Relaxed structures: Cs2TaBr6

Films of Cs2TaBr6 with (110) faces were cut to different thicknesses. Each has the bulk's composition, and bare surfaces. Indices refer to the conventional cell of the ordered crystal (Fm-3m). The in-plane lattice was held at the bulk's, and all atoms relaxed.

The (110) surface of Cs2TaBr6 (Fm-3m), 3.8 Å film, relaxed in r2SCAN:
9
Lattice="7.6724 0 0 0 10.8504 0 0 0 16.6114" pbc="T T F"
Br 2.027 5.425 6.474
Br 5.645 5.425 6.474
Br 3.836 2.844 8.306
Cs 0 3.078 8.306
Ta 3.836 5.425 8.306
Cs 0 7.773 8.306
Br 3.836 8.007 8.306
Br 2.027 5.425 10.137
Br 5.645 5.425 10.137

The (110) surface of Cs2TaBr6 (Fm-3m), 3.8 Å film, relaxed in PBEsol:
9
Lattice="7.5246 0 0 0 10.6414 0 0 0 16.6114" pbc="T T F"
Br 1.963 5.321 6.488
Br 5.562 5.321 6.488
Br 3.762 2.758 8.306
Cs 0 3.022 8.306
Ta 3.762 5.321 8.306
Cs 0 7.619 8.306
Br 3.762 7.883 8.306
Br 1.963 5.321 10.123
Br 5.562 5.321 10.123

The (110) surface of Cs2TaBr6 (Fm-3m), 7.5 Å film, relaxed in r2SCAN:
18
Lattice="7.6724 0 0 0 10.8504 0 0 0 20.3746" pbc="T T F"
Br 1.987 5.425 6.54
Br 5.685 5.425 6.54
Br 3.836 2.851 8.292
Ta 3.836 5.425 8.278
Br 3.836 7.999 8.292
Cs 0 2.874 8.411
Cs 0 7.977 8.411
Br 1.782 0 10.188
Br 5.891 0 10.188
Br 2.055 5.425 10.187
Br 5.618 5.425 10.187
Cs 3.836 2.552 11.963
Cs 3.836 8.299 11.963
Ta 0 0 12.097
Br 0 2.574 12.083
Br 0 8.276 12.083
Br 1.849 0 13.834
Br 5.823 0 13.834

The (110) surface of Cs2TaBr6 (Fm-3m), 7.5 Å film, relaxed in PBEsol:
18
Lattice="7.5246 0 0 0 10.6414 0 0 0 20.3746" pbc="T T F"
Br 1.918 5.321 6.6
Br 5.606 5.321 6.6
Br 3.762 2.765 8.321
Ta 3.762 5.321 8.324
Br 3.762 7.877 8.321
Cs 0 2.824 8.454
Cs 0 7.817 8.454
Br 1.765 0 10.155
Br 5.76 0 10.155
Br 1.997 5.321 10.22
Br 5.527 5.321 10.22
Cs 3.762 2.497 11.921
Cs 3.762 8.145 11.921
Ta 0 0 12.051
Br 0 2.556 12.053
Br 0 8.085 12.053
Br 1.844 0 13.775
Br 5.681 0 13.775

The (110) surface of Cs2TaBr6 (Fm-3m), 11.3 Å film, relaxed in r2SCAN:
27
Lattice="7.6724 0 0 0 10.8504 0 0 0 24.1378" pbc="T T F"
Br 1.997 5.425 6.454
Br 5.676 5.425 6.454
Ta 3.836 5.425 8.204
Br 3.836 2.854 8.25
Br 3.836 7.996 8.25
Cs 0 2.865 8.37
Cs 0 7.985 8.37
Br 2.043 5.425 10.084
Br 5.63 5.425 10.084
Br 1.815 0 10.235
Br 5.858 0 10.235
Ta 0 0 12.069
Br 0 2.579 12.069
Cs 3.836 2.703 12.069
Cs 3.836 8.148 12.069
Br 0 8.272 12.069
Br 1.815 0 13.903
Br 5.858 0 13.903
Br 2.043 5.425 14.054
Br 5.63 5.425 14.054
Cs 0 2.865 15.768
Cs 0 7.985 15.768
Br 3.836 2.854 15.888
Ta 3.836 5.425 15.934
Br 3.836 7.996 15.888
Br 1.997 5.425 17.684
Br 5.676 5.425 17.684

The (110) surface of Cs2TaBr6 (Fm-3m), 11.3 Å film, relaxed in PBEsol:
27
Lattice="7.5246 0 0 0 10.6414 0 0 0 24.1378" pbc="T T F"
Br 1.929 5.321 6.546
Br 5.595 5.321 6.546
Br 3.762 2.768 8.32
Ta 3.762 5.321 8.284
Br 3.762 7.873 8.32
Cs 0 2.814 8.445
Cs 0 7.827 8.445
Br 1.983 5.321 10.149
Br 5.541 5.321 10.149
Br 1.801 0 10.247
Br 5.723 0 10.247
Ta 0 0 12.069
Br 0 2.561 12.069
Cs 3.762 2.646 12.069
Cs 3.762 7.996 12.069
Br 0 8.08 12.069
Br 1.801 0 13.891
Br 5.723 0 13.891
Br 1.983 5.321 13.988
Br 5.541 5.321 13.988
Cs 0 2.814 15.693
Cs 0 7.827 15.693
Br 3.762 2.768 15.818
Br 3.762 7.873 15.818
Ta 3.762 5.321 15.854
Br 1.929 5.321 17.592
Br 5.595 5.321 17.592

The (110) surface of Cs2TaBr6 (Fm-3m), 15.1 Å film, relaxed in r2SCAN:
36
Lattice="7.6724 0 0 0 10.8504 0 0 0 27.901" pbc="T T F"
Br 1.999 5.425 6.431
Br 5.674 5.425 6.431
Br 3.836 2.857 8.227
Ta 3.836 5.425 8.184
Br 3.836 7.994 8.227
Cs 0 2.867 8.338
Cs 0 7.984 8.338
Br 2.042 5.425 10.064
Br 5.63 5.425 10.064
Br 1.806 0 10.163
Br 5.866 0 10.163
Ta 0 0 12.012
Br 0 2.576 12.032
Cs 3.836 2.709 12.041
Cs 3.836 8.142 12.041
Br 0 8.275 12.032
Br 1.827 0 13.814
Br 5.846 0 13.814
Br 2.009 5.425 14.087
Br 5.663 5.425 14.087
Cs 0 2.716 15.86
Br 3.836 2.849 15.87
Ta 3.836 5.425 15.889
Br 3.836 8.001 15.87
Cs 0 8.134 15.86
Br 2.03 5.425 17.738
Br 5.642 5.425 17.738
Br 1.794 0 17.837
Br 5.879 0 17.837
Cs 3.836 2.559 19.563
Cs 3.836 8.292 19.563
Ta 0 0 19.717
Br 0 2.568 19.674
Br 0 8.282 19.674
Br 1.838 0 21.47
Br 5.835 0 21.47

The (110) surface of Cs2TaBr6 (Fm-3m), 15.1 Å film, relaxed in PBEsol:
36
Lattice="7.5246 0 0 0 10.6414 0 0 0 27.901" pbc="T T F"
Br 1.932 5.321 6.56
Br 5.593 5.321 6.56
Br 3.762 2.769 8.334
Ta 3.762 5.321 8.301
Br 3.762 7.872 8.334
Cs 0 2.815 8.449
Cs 0 7.826 8.449
Br 1.792 0 10.208
Br 5.733 0 10.208
Br 1.982 5.321 10.166
Br 5.542 5.321 10.166
Ta 0 0 12.045
Br 0 2.558 12.069
Cs 3.762 2.655 12.075
Cs 3.762 7.987 12.075
Br 0 8.083 12.069
Br 1.816 0 13.834
Br 5.708 0 13.834
Br 1.946 5.321 14.067
Br 5.579 5.321 14.067
Cs 0 2.666 15.826
Br 3.762 2.762 15.832
Br 3.762 7.879 15.832
Cs 0 7.975 15.826
Ta 3.762 5.321 15.856
Br 1.78 0 17.735
Br 5.745 0 17.735
Br 1.971 5.321 17.693
Br 5.554 5.321 17.693
Cs 3.762 2.506 19.452
Cs 3.762 8.136 19.452
Ta 0 0 19.6
Br 0 2.551 19.567
Br 0 8.09 19.567
Br 1.831 0 21.341
Br 5.694 0 21.341
